Relaxed structures from a DFT study of an O vacancy near the interface of SiO2 on Si(001) (model 3)

They can include metastable forms and reference structures, such as a clean host or a free molecule. Learned potentials proposed many of the starting structures, and made any amorphous part.

A periodic cell (H6O68Si133, charge +2), relaxed in r2SCAN:
207
Lattice="10.8886 0 0 0 10.8886 0 0.5359 0.1607 30.0152" pbc="T T T"
O 2.812 8.203 0.148
O 8.329 2.708 0.244
Si 4.408 4.108 0.59
Si 1.655 7.107 0.564
Si 3.938 9.324 0.593
Si 1.287 1.283 0.673
Si 7.254 1.563 0.736
Si 7.45 7.375 0.735
Si 9.138 9.103 0.705
Si 9.447 3.783 0.801
Si 2.827 5.416 1.833
Si 5.584 8.211 1.928
Si 2.834 0.045 1.955
Si 5.676 2.774 2.043
Si 8.323 5.526 1.959
Si 0.088 8.217 1.957
Si 8.308 10.846 2.087
Si 0.065 2.624 2.155
Si 4.221 6.772 3.236
Si 4.232 1.391 3.31
Si 1.495 4.098 3.301
Si 1.459 9.576 3.319
Si 6.981 4.169 3.376
Si 9.717 6.799 3.361
Si 6.845 9.571 3.39
Si 9.636 1.283 3.487
Si 2.856 8.161 4.638
Si 2.86 2.748 4.692
Si 0.169 5.442 4.733
Si 5.559 5.484 4.72
Si 8.284 8.176 4.695
Si 5.537 0.05 4.762
Si 8.294 2.748 4.76
Si 0.146 10.854 4.811
Si 1.502 1.385 6.078
Si 6.918 1.399 6.103
Si 4.211 4.109 6.066
Si 9.685 4.088 6.089
Si 1.523 6.822 6.059
Si 6.93 6.834 6.075
Si 4.18 9.528 6.053
Si 9.633 9.509 6.104
Si 8.301 5.453 7.437
Si 0.138 8.155 7.447
Si 2.842 10.894 7.448
Si 0.14 2.726 7.477
Si 5.565 2.761 7.464
Si 2.864 5.468 7.466
Si 5.559 8.197 7.45
Si 8.287 10.91 7.47
Si 4.197 1.388 8.781
Si 9.652 1.375 8.838
Si 1.504 4.09 8.815
Si 6.943 4.11 8.811
Si 4.221 6.836 8.831
Si 9.665 6.798 8.794
Si 1.475 9.537 8.801
Si 6.908 9.561 8.818
Si 8.289 8.161 10.142
Si 5.54 0.06 10.178
Si 2.872 2.733 10.195
Si 8.284 2.751 10.215
Si 11.019 5.438 10.18
Si 5.6 5.47 10.198
Si 2.84 8.205 10.202
Si 11.019 10.886 10.199
Si 1.516 1.357 11.537
Si 4.244 4.101 11.546
Si 1.494 6.79 11.527
Si 9.623 9.508 11.507
Si 4.178 9.619 11.547
Si 6.865 1.424 11.557
Si 9.659 4.112 11.569
Si 6.968 6.825 11.556
Si 5.58 8.244 12.832
Si 8.207 10.861 12.822
Si 11.048 2.717 12.879
Si 2.9 5.463 12.907
Si 10.96 8.104 12.864
Si 5.56 2.798 13.023
Si 8.317 5.472 12.99
Si 2.845 10.947 13.016
Si 9.582 1.335 14.079
Si 1.546 4.064 14.229
Si 4.273 6.911 14.199
Si 1.427 9.432 14.181
Si 6.882 9.55 14.265
Si 4.196 1.467 14.436
Si 6.942 4.178 14.406
Si 9.68 6.817 14.384
Si 10.872 10.78 15.413
Si 8.38 2.685 15.572
Si 11.142 5.397 15.638
Si 2.813 8.136 15.574
Si 5.706 5.795 15.704
Si 8.264 8.24 15.668
Si 5.579 10.921 15.697
Si 3.03 3.067 15.819
O 1.061 0.939 16.071
Si 10.109 3.665 16.822
Si 4.027 4.845 16.943
Si 3.993 9.645 16.896
Si 7.245 1.171 16.967
Si 1.949 6.413 16.956
Si 9.413 9.792 16.956
Si 0.817 2.015 17.264
O 2.33 2.627 17.287
Si 6.912 7.167 17.255
O 8.339 10.934 17.509
H 3.064 10.57 17.603
O 6.586 2.101 18.137
H 9.693 4.03 18.188
O 4.85 4.192 18.218
O 10.117 8.944 18.172
O 1.176 7.053 18.266
Si 5.373 8.56 18.393
O 11.185 1.177 18.539
O 7.465 4.506 18.844
Si 6.177 3.503 18.859
O 9.571 6.423 18.898
Si 10.692 7.611 18.935
Si 7.987 6.04 19.113
O 5.995 9.826 19.247
O 4.735 7.519 19.498
Si 10.906 1.196 20.137
O 5.779 3.161 20.366
O 11.07 8.081 20.431
O 9.315 1.122 20.485
O 0.641 2.575 20.666
O 7.746 6.322 20.703
Si 5.65 10.39 20.74
O 0.7 10.735 20.732
O 4.679 0.786 20.753
O 3.22 2.914 21.036
Si 4.545 7.649 21.117
Si 4.699 2.334 21.236
O 1.577 4.938 21.396
Si 10.944 9.391 21.38
O 7.038 10.849 21.399
O 3.026 7.23 21.462
O 4.9 9.181 21.525
Si 8.603 0.197 21.627
Si 1.747 3.316 21.576
O 9.359 9.654 21.621
O 5.52 6.656 21.925
Si 7.016 6.098 22.145
Si 2.33 6.041 22.311
O 6.998 4.539 22.602
O 5.226 2.506 22.758
O 0.799 9.127 22.779
O 8.788 0.911 23.057
O 1.464 2.812 23.08
O 3.489 5.217 23.089
O 7.697 6.954 23.341
O 1.366 6.662 23.443
Si 6.227 3.486 23.576
H 1.941 3.208 23.816
Si 0.668 8.026 23.951
O 10.021 7.699 24.232
O 7.243 2.552 24.415
Si 8.111 1.188 24.488
O 5.365 4.348 24.648
Si 3.942 5.1 24.625
Si 8.576 7.196 24.676
O 7.189 10.795 24.911
O 2.77 4.193 25.3
O 4.061 6.557 25.306
O 1.334 8.585 25.298
O 9.324 1.411 25.535
O 8.703 5.79 25.496
O 7.961 8.346 25.65
O 5.441 8.821 25.706
H 2.821 10.574 25.822
Si 6.892 9.538 25.895
O 0.764 2.688 26.146
Si 4.547 7.649 26.396
Si 2.147 9.416 26.415
Si 10.165 2.229 26.631
Si 2.046 3.558 26.591
O 9.363 3.6 26.989
Si 8.968 5.177 26.966
O 3.254 8.384 27.044
O 3.121 2.602 27.33
O 5.298 4.143 27.408
O 6.942 10.156 27.409
O 5.404 6.829 27.519
O 1.648 4.773 27.58
O 1.122 9.954 27.561
O 5.392 1.439 27.719
O 10.186 6.026 27.663
O 7.615 5.355 27.832
O 10.375 1.2 27.883
Si 4.577 2.807 27.986
Si 6.029 5.441 28.071
Si 6.166 0.217 28.454
Si 0.583 5.53 28.515
Si 11.035 10.765 28.552
O 9.915 9.741 29.157
O 1.374 6.734 29.264
H 7.694 7.292 29.322
O 5.104 10.193 29.284
O 7.221 0.911 29.468
O 4.423 3.093 29.586
O 10.917 4.469 29.603
H 2.339 2.375 29.685
O 5.767 5.357 29.688
O 0.942 0.316 29.899

A periodic cell (H6O68Si133), relaxed in r2SCAN:
207
Lattice="10.8886 0 0 0 10.8886 0 0.5359 0.1607 30.0152" pbc="T T T"
O 8.32 2.731 0.245
O 2.812 8.219 0.155
Si 4.407 4.12 0.628
Si 1.659 7.124 0.605
Si 3.927 9.343 0.639
Si 1.291 1.315 0.711
Si 7.254 1.583 0.772
Si 9.431 3.803 0.834
Si 7.456 7.409 0.775
Si 9.15 9.125 0.757
Si 2.828 5.435 1.844
Si 2.832 0.069 1.979
Si 8.33 5.551 1.972
Si 0.102 8.236 1.976
Si 5.583 8.244 1.951
Si 5.686 2.796 2.057
Si 8.311 10.876 2.104
Si 0.048 2.648 2.175
Si 4.238 1.422 3.336
Si 1.497 4.121 3.324
Si 4.227 6.793 3.265
Si 6.991 4.196 3.399
Si 9.721 6.825 3.382
Si 1.464 9.603 3.356
Si 6.85 9.602 3.418
Si 9.64 1.302 3.527
Si 2.866 8.192 4.643
Si 2.876 2.785 4.699
Si 0.175 5.477 4.741
Si 5.574 5.507 4.724
Si 8.295 8.209 4.7
Si 5.548 0.084 4.775
Si 8.305 2.78 4.765
Si 0.162 10.891 4.827
Si 1.532 1.422 6.096
Si 6.933 1.438 6.124
Si 4.23 4.144 6.09
Si 9.695 4.122 6.102
Si 1.528 6.863 6.076
Si 6.943 6.863 6.085
Si 9.65 9.539 6.121
Si 4.19 9.56 6.07
Si 8.313 5.49 7.435
Si 5.58 8.232 7.439
Si 2.863 0.043 7.455
Si 8.317 0.063 7.462
Si 0.175 2.777 7.458
Si 5.58 2.793 7.473
Si 2.884 5.521 7.455
Si 0.152 8.202 7.46
Si 4.224 1.412 8.81
Si 9.706 1.42 8.821
Si 1.541 4.137 8.81
Si 6.959 4.149 8.825
Si 9.684 6.831 8.802
Si 4.22 6.902 8.838
Si 1.493 9.591 8.832
Si 6.938 9.593 8.804
Si 8.309 8.207 10.125
Si 5.589 0.077 10.168
Si 11.056 0.073 10.215
Si 2.881 2.766 10.186
Si 8.354 2.79 10.169
Si 0.188 5.496 10.154
Si 5.574 5.51 10.165
Si 2.869 8.286 10.229
Si 6.973 1.424 11.501
Si 4.243 4.128 11.54
Si 9.754 4.134 11.522
Si 1.519 6.856 11.545
Si 6.934 6.876 11.498
Si 9.654 9.564 11.489
Si 1.56 1.422 11.61
Si 4.225 9.7 11.609
Si 8.358 5.521 12.785
Si 8.26 10.878 12.841
Si 5.677 2.819 12.875
Si 11.073 2.771 12.943
Si 2.879 5.477 12.908
Si 11.012 8.234 12.859
Si 5.577 8.258 12.861
Si 2.96 0.215 13.107
Si 9.645 1.324 14.139
Si 7.072 4.189 14.187
Si 4.274 6.861 14.207
Si 9.525 6.959 14.186
Si 1.539 9.533 14.217
Si 1.472 4.219 14.331
Si 6.874 9.591 14.283
Si 4.466 1.682 14.53
Si 8.267 2.632 15.513
Si 5.713 5.557 15.53
Si 10.824 5.562 15.452
Si 11.025 10.863 15.498
Si 2.811 8.085 15.578
Si 8.181 8.196 15.634
Si 5.609 10.931 15.77
Si 4.554 3.619 16.175
O 1.101 1.082 16.281
Si 2.419 4.217 16.572
Si 9.906 3.771 16.663
Si 1.588 6.442 16.809
Si 3.996 9.597 16.911
Si 9.508 9.669 16.87
Si 7.355 1.044 17.068
Si 6.825 6.987 17.196
Si 0.589 2.21 17.342
O 8.468 10.799 17.441
O 5.357 3.291 17.564
H 3.062 10.5 17.644
O 1.862 3.155 17.73
H 9.535 4.193 18.02
O 10.118 8.856 18.154
O 1.091 6.955 18.292
Si 5.359 8.448 18.375
O 7.111 1.767 18.524
O 10.886 1.351 18.579
Si 6.382 3.189 18.801
O 7.461 4.395 18.923
O 9.487 6.376 18.96
Si 10.626 7.537 18.956
Si 7.907 5.962 19.105
O 6.043 9.675 19.266
O 4.691 7.432 19.494
Si 10.718 1.208 20.171
O 5.527 3.196 20.156
O 11.017 8.026 20.446
O 4.668 0.749 20.603
O 9.15 1.093 20.58
O 0.549 10.71 20.645
O 7.613 6.32 20.677
Si 5.594 10.318 20.698
O 0.473 2.525 20.817
O 3.08 2.786 21.041
Si 4.599 2.287 21.114
Si 4.453 7.612 21.096
Si 10.857 9.363 21.341
O 1.493 4.873 21.44
O 2.938 7.167 21.424
O 4.735 9.17 21.466
O 6.921 10.748 21.498
Si 1.646 3.252 21.638
O 9.265 9.569 21.595
Si 8.493 10.99 21.683
O 5.438 6.69 21.979
Si 6.93 6.096 22.134
Si 2.246 6.008 22.313
O 6.905 4.523 22.544
O 5.203 2.463 22.61
O 0.737 9.151 22.742
O 8.751 0.756 23.128
O 3.413 5.205 23.098
O 1.434 2.786 23.167
O 7.652 6.909 23.34
O 1.29 6.676 23.426
Si 6.156 3.434 23.492
H 1.91 3.223 23.881
Si 0.607 8.055 23.922
O 9.954 7.745 24.204
O 7.19 2.512 24.318
Si 8.057 1.161 24.518
O 5.28 4.246 24.589
Si 3.897 5.071 24.623
Si 8.53 7.196 24.67
O 7.111 10.808 24.988
O 2.715 4.2 25.32
O 4.085 6.522 25.296
O 1.283 8.618 25.259
O 8.711 5.806 25.501
O 9.265 1.458 25.551
O 7.894 8.339 25.64
O 5.383 8.824 25.751
H 2.823 10.544 25.833
Si 6.836 9.53 25.95
O 0.738 2.692 26.191
Si 4.503 7.623 26.413
Si 2.102 9.406 26.41
Si 2.024 3.562 26.634
Si 10.127 2.244 26.661
O 9.337 3.624 27.005
Si 8.966 5.206 26.985
O 3.172 8.324 27.019
O 3.127 2.615 27.338
O 5.311 4.146 27.406
O 5.359 6.823 27.541
O 1.077 9.964 27.537
O 6.917 10.132 27.462
O 1.641 4.785 27.61
O 5.393 1.442 27.727
O 10.193 6.043 27.669
O 7.602 5.405 27.824
O 10.328 1.193 27.886
Si 4.585 2.814 28.006
Si 6.017 5.448 28.096
Si 6.154 0.227 28.501
Si 0.577 5.547 28.555
Si 11.024 10.778 28.572
O 9.925 9.756 29.195
O 1.369 6.749 29.293
O 5.077 10.219 29.314
H 7.704 7.334 29.357
O 7.217 0.929 29.49
O 4.437 3.11 29.594
O 10.895 4.475 29.61
H 2.353 2.43 29.747
O 5.77 5.359 29.702
O 0.981 0.362 29.864

A periodic cell (H6O68Si133), relaxed in r2SCAN:
207
Lattice="10.8886 0 0 0 10.8886 0 0.5359 0.1607 30.0152" pbc="T T T"
O 2.809 8.202 0.146
O 8.315 2.715 0.24
Si 4.404 4.112 0.63
Si 1.655 7.109 0.6
Si 3.931 9.323 0.621
Si 1.29 1.297 0.713
Si 9.144 9.11 0.745
Si 7.248 1.57 0.77
Si 9.43 3.785 0.826
Si 7.453 7.389 0.767
Si 2.818 5.417 1.841
Si 5.575 8.22 1.941
Si 2.831 0.045 1.969
Si 8.323 5.529 1.968
Si 0.092 8.216 1.97
Si 5.676 2.779 2.057
Si 8.299 10.855 2.096
Si 0.039 2.626 2.171
Si 4.225 1.398 3.332
Si 1.484 4.097 3.318
Si 4.217 6.773 3.26
Si 1.454 9.579 3.348
Si 6.98 4.176 3.401
Si 9.712 6.802 3.38
Si 6.837 9.578 3.409
Si 9.626 1.279 3.52
Si 2.849 8.164 4.638
Si 2.851 2.752 4.695
Si 0.161 5.444 4.738
Si 5.552 5.482 4.724
Si 8.275 8.181 4.693
Si 5.53 0.053 4.768
Si 8.289 2.75 4.763
Si 0.14 10.86 4.818
Si 1.497 1.39 6.095
Si 6.91 1.406 6.117
Si 4.201 4.111 6.082
Si 9.677 4.089 6.103
Si 1.516 6.826 6.071
Si 6.923 6.838 6.085
Si 4.17 9.53 6.066
Si 9.624 9.511 6.116
Si 8.291 5.457 7.43
Si 5.553 8.2 7.443
Si 11.013 8.158 7.439
Si 2.832 10.898 7.443
Si 0.133 2.73 7.472
Si 5.554 2.764 7.459
Si 2.855 5.472 7.461
Si 8.279 10.913 7.462
Si 4.19 1.389 8.787
Si 9.645 1.378 8.841
Si 1.494 4.094 8.821
Si 6.934 4.112 8.814
Si 4.214 6.84 8.835
Si 9.658 6.799 8.797
Si 1.464 9.539 8.803
Si 6.901 9.564 8.82
Si 8.28 8.165 10.127
Si 5.532 0.062 10.164
Si 2.861 2.735 10.18
Si 8.276 2.753 10.198
Si 11.008 5.44 10.168
Si 5.59 5.471 10.184
Si 2.83 8.208 10.185
Si 11.009 10.888 10.185
Si 1.507 1.358 11.534
Si 4.236 4.102 11.541
Si 1.487 6.792 11.521
Si 6.96 6.827 11.547
Si 9.615 9.508 11.501
Si 4.172 9.619 11.541
Si 6.863 1.42 11.552
Si 9.651 4.111 11.563
Si 10.952 8.105 12.844
Si 5.572 8.245 12.808
Si 8.202 10.862 12.807
Si 11.037 2.718 12.855
Si 2.892 5.465 12.888
Si 5.552 2.796 13
Si 8.306 5.472 12.967
Si 2.837 10.946 12.996
Si 9.583 1.329 14.071
Si 1.539 4.063 14.214
Si 4.27 6.912 14.186
Si 1.417 9.431 14.171
Si 6.872 9.547 14.249
Si 4.192 1.464 14.423
Si 6.935 4.173 14.388
Si 9.67 6.817 14.366
Si 10.867 10.777 15.396
Si 8.369 2.683 15.547
Si 11.13 5.4 15.609
Si 2.806 8.136 15.551
Si 8.254 8.236 15.645
Si 5.699 5.786 15.68
Si 5.571 10.917 15.679
Si 3.02 3.06 15.79
O 1.06 0.91 16.093
Si 10.102 3.663 16.793
Si 7.241 1.169 16.942
Si 4.02 4.834 16.912
Si 1.939 6.412 16.924
Si 3.987 9.638 16.885
Si 9.4 9.787 16.927
Si 0.811 2.022 17.245
Si 6.901 7.163 17.236
O 2.323 2.631 17.274
O 8.334 10.933 17.498
H 3.066 10.563 17.605
O 6.586 2.092 18.13
H 9.685 4.027 18.16
O 4.838 4.183 18.202
O 1.166 7.05 18.247
O 10.099 8.943 18.16
Si 5.368 8.552 18.373
O 11.184 1.215 18.551
Si 6.167 3.498 18.835
O 7.455 4.502 18.845
O 9.562 6.419 18.897
Si 10.682 7.609 18.907
Si 7.973 6.041 19.092
O 5.996 9.811 19.246
O 4.737 7.516 19.499
Si 10.896 1.203 20.137
O 5.769 3.16 20.35
O 11.064 8.077 20.41
O 9.305 1.125 20.491
O 4.674 0.781 20.744
O 0.626 2.566 20.715
O 7.738 6.319 20.693
Si 5.645 10.384 20.727
O 0.685 10.732 20.722
O 3.213 2.905 21.044
Si 4.548 7.648 21.112
Si 4.699 2.33 21.222
O 1.576 4.93 21.419
Si 10.931 9.382 21.356
O 7.027 10.849 21.401
O 3.03 7.222 21.466
O 4.891 9.183 21.525
Si 8.594 0.19 21.623
Si 1.747 3.309 21.599
O 9.346 9.643 21.602
O 5.523 6.666 21.937
Si 7.021 6.101 22.139
Si 2.333 6.04 22.322
O 6.992 4.541 22.6
O 5.23 2.501 22.744
O 0.783 9.122 22.76
O 8.787 0.887 23.06
O 1.486 2.811 23.11
O 3.489 5.219 23.106
O 7.713 6.948 23.337
O 1.364 6.669 23.445
Si 6.226 3.482 23.569
H 1.95 3.225 23.845
Si 0.667 8.037 23.948
O 10.023 7.708 24.247
O 7.248 2.547 24.399
Si 8.115 1.183 24.492
O 5.361 4.331 24.647
Si 3.944 5.097 24.643
Si 8.577 7.197 24.685
O 7.189 10.798 24.926
O 2.766 4.199 25.317
O 4.076 6.555 25.312
O 1.35 8.614 25.276
O 9.335 1.422 25.525
O 8.706 5.795 25.505
O 7.953 8.351 25.648
O 5.438 8.825 25.724
Si 6.888 9.545 25.919
H 2.836 10.58 25.852
O 0.767 2.694 26.163
Si 4.548 7.646 26.415
Si 2.144 9.422 26.428
Si 10.165 2.23 26.644
Si 2.049 3.564 26.62
O 9.355 3.601 26.981
Si 8.971 5.181 26.981
O 3.241 8.373 27.043
O 3.13 2.607 27.34
O 5.302 4.145 27.415
O 6.939 10.164 27.425
O 5.405 6.826 27.53
O 1.649 4.781 27.597
O 1.101 9.951 27.551
O 5.391 1.437 27.728
O 10.195 6.023 27.665
O 7.613 5.361 27.834
O 10.364 1.19 27.878
Si 4.584 2.808 28.011
Si 6.028 5.439 28.099
Si 6.161 0.219 28.487
Si 0.58 5.53 28.548
Si 11.035 10.766 28.573
O 9.924 9.748 29.184
O 1.368 6.734 29.286
H 7.702 7.311 29.349
O 5.095 10.188 29.293
O 7.216 0.918 29.485
O 4.434 3.099 29.599
O 10.9 4.455 29.605
H 2.348 2.408 29.743
O 5.766 5.354 29.704
O 0.976 0.341 29.878

A periodic cell (H6O68Si133, charge +1, net moment 1 μB), relaxed in r2SCAN:
207
Lattice="10.8886 0 0 0 10.8886 0 0.5359 0.1607 30.0152" pbc="T T T"
O 2.825 8.189 0.145
O 8.337 2.697 0.24
Si 4.419 4.097 0.607
Si 1.669 7.094 0.579
Si 3.949 9.31 0.605
Si 1.303 1.275 0.691
Si 7.466 7.368 0.749
Si 9.155 9.093 0.722
Si 7.265 1.553 0.75
Si 9.453 3.77 0.811
Si 2.837 5.404 1.836
Si 5.594 8.202 1.933
Si 2.847 0.031 1.96
Si 5.69 2.763 2.048
Si 8.337 5.514 1.962
Si 0.104 8.203 1.961
Si 8.318 10.837 2.09
Si 0.067 2.612 2.161
Si 4.233 6.76 3.246
Si 4.242 1.382 3.318
Si 1.504 4.084 3.307
Si 1.471 9.565 3.331
Si 6.995 4.159 3.386
Si 9.729 6.787 3.368
Si 6.856 9.561 3.397
Si 9.645 1.268 3.5
Si 2.867 8.15 4.637
Si 2.87 2.738 4.692
Si 0.18 5.43 4.734
Si 5.57 5.471 4.721
Si 8.294 8.165 4.693
Si 5.548 0.039 4.763
Si 8.306 2.736 4.761
Si 0.158 10.844 4.813
Si 1.514 1.375 6.084
Si 6.929 1.39 6.108
Si 4.221 4.098 6.071
Si 9.696 4.076 6.094
Si 1.534 6.811 6.063
Si 6.941 6.823 6.078
Si 4.19 9.517 6.058
Si 9.643 9.497 6.108
Si 8.311 5.443 7.433
Si 0.146 8.144 7.442
Si 5.572 8.187 7.446
Si 2.852 10.884 7.444
Si 0.152 2.716 7.474
Si 5.575 2.75 7.46
Si 2.875 5.458 7.463
Si 8.298 10.899 7.465
Si 4.209 1.376 8.783
Si 9.664 1.364 8.838
Si 1.515 4.08 8.817
Si 6.955 4.098 8.811
Si 4.233 6.825 8.832
Si 9.678 6.787 8.794
Si 1.485 9.526 8.801
Si 6.92 9.55 8.818
Si 8.3 8.151 10.134
Si 2.882 2.722 10.187
Si 8.296 2.74 10.205
Si 11.03 5.427 10.173
Si 5.611 5.458 10.19
Si 2.851 8.194 10.193
Si 5.552 10.938 10.169
Si 11.03 10.874 10.191
Si 1.529 1.345 11.535
Si 4.257 4.089 11.543
Si 1.507 6.778 11.523
Si 9.636 9.495 11.503
Si 4.192 9.606 11.543
Si 6.88 1.409 11.553
Si 9.672 4.099 11.565
Si 6.98 6.813 11.55
Si 5.593 8.232 12.817
Si 8.221 10.849 12.812
Si 11.06 2.705 12.865
Si 2.913 5.451 12.896
Si 10.972 8.091 12.852
Si 5.573 2.784 13.01
Si 8.328 5.459 12.976
Si 2.858 10.933 13.005
Si 9.6 1.319 14.073
Si 1.56 4.05 14.22
Si 4.29 6.899 14.191
Si 1.439 9.417 14.175
Si 6.895 9.535 14.255
Si 4.211 1.452 14.429
Si 6.956 4.163 14.395
Si 9.692 6.804 14.373
Si 10.887 10.765 15.402
Si 8.391 2.671 15.556
Si 11.152 5.386 15.62
Si 2.827 8.122 15.56
Si 5.721 5.778 15.689
Si 8.275 8.225 15.653
Si 5.592 10.905 15.686
Si 3.042 3.05 15.803
O 1.078 0.911 16.08
Si 10.122 3.651 16.803
Si 4.042 4.825 16.923
Si 1.961 6.399 16.937
Si 4.008 9.628 16.889
Si 9.423 9.776 16.938
Si 7.26 1.156 16.951
Si 6.923 7.154 17.245
Si 0.829 2.006 17.251
O 2.342 2.616 17.278
O 8.353 10.92 17.501
H 3.082 10.555 17.6
O 6.602 2.083 18.13
H 9.706 4.016 18.17
O 4.861 4.174 18.208
O 10.124 8.931 18.164
O 1.188 7.039 18.254
Si 5.388 8.544 18.382
O 11.197 1.185 18.542
Si 6.19 3.487 18.843
O 7.478 4.49 18.84
O 9.583 6.408 18.895
Si 10.704 7.597 18.917
Si 7.996 6.028 19.098
O 6.011 9.808 19.245
O 4.755 7.505 19.499
Si 10.917 1.188 20.134
O 5.795 3.146 20.356
O 11.082 8.066 20.418
O 9.326 1.115 20.488
O 4.689 0.772 20.748
O 0.652 2.558 20.688
O 7.758 6.307 20.694
Si 5.663 10.377 20.732
O 0.707 10.721 20.723
O 3.236 2.904 21.032
Si 4.565 7.638 21.115
Si 4.715 2.322 21.225
O 1.592 4.923 21.404
Si 10.951 9.375 21.363
O 7.047 10.842 21.397
O 3.046 7.216 21.464
O 4.913 9.172 21.525
Si 8.614 0.183 21.622
Si 1.766 3.302 21.583
O 9.366 9.637 21.606
O 5.54 6.651 21.933
Si 7.037 6.088 22.139
Si 2.347 6.03 22.314
O 7.011 4.529 22.6
O 5.241 2.495 22.748
O 0.802 9.114 22.767
O 8.803 0.885 23.058
O 1.498 2.799 23.09
O 3.503 5.207 23.096
O 7.729 6.939 23.334
O 1.378 6.655 23.439
Si 6.242 3.473 23.57
H 1.97 3.205 23.825
Si 0.685 8.022 23.947
O 10.041 7.694 24.25
O 7.26 2.537 24.405
Si 8.126 1.172 24.488
O 5.378 4.329 24.645
Si 3.957 5.086 24.632
Si 8.594 7.185 24.679
O 7.2 10.784 24.916
O 2.784 4.181 25.306
O 4.081 6.543 25.309
O 1.367 8.592 25.28
O 9.341 1.402 25.531
O 8.717 5.78 25.499
O 7.969 8.336 25.646
O 5.452 8.81 25.713
H 2.849 10.569 25.846
Si 6.902 9.529 25.904
O 0.779 2.676 26.15
Si 4.561 7.634 26.405
Si 2.163 9.408 26.422
Si 10.179 2.216 26.635
Si 2.061 3.547 26.602
O 9.375 3.587 26.982
Si 8.984 5.165 26.971
O 3.263 8.365 27.046
O 3.138 2.591 27.333
O 5.313 4.131 27.41
O 6.954 10.147 27.414
O 5.421 6.814 27.523
O 1.661 4.762 27.584
O 1.124 9.937 27.554
O 5.404 1.425 27.722
O 10.204 6.011 27.663
O 7.628 5.342 27.832
O 10.385 1.183 27.879
Si 4.593 2.794 27.996
Si 6.043 5.426 28.083
Si 6.177 0.205 28.468
Si 0.596 5.516 28.529
Si 11.049 10.752 28.559
O 9.932 9.731 29.168
O 1.386 6.719 29.272
H 7.712 7.288 29.333
O 5.114 10.177 29.286
O 7.232 0.901 29.474
O 4.441 3.083 29.59
O 10.923 4.448 29.601
H 2.358 2.376 29.71
O 5.78 5.342 29.694
O 0.973 0.312 29.887
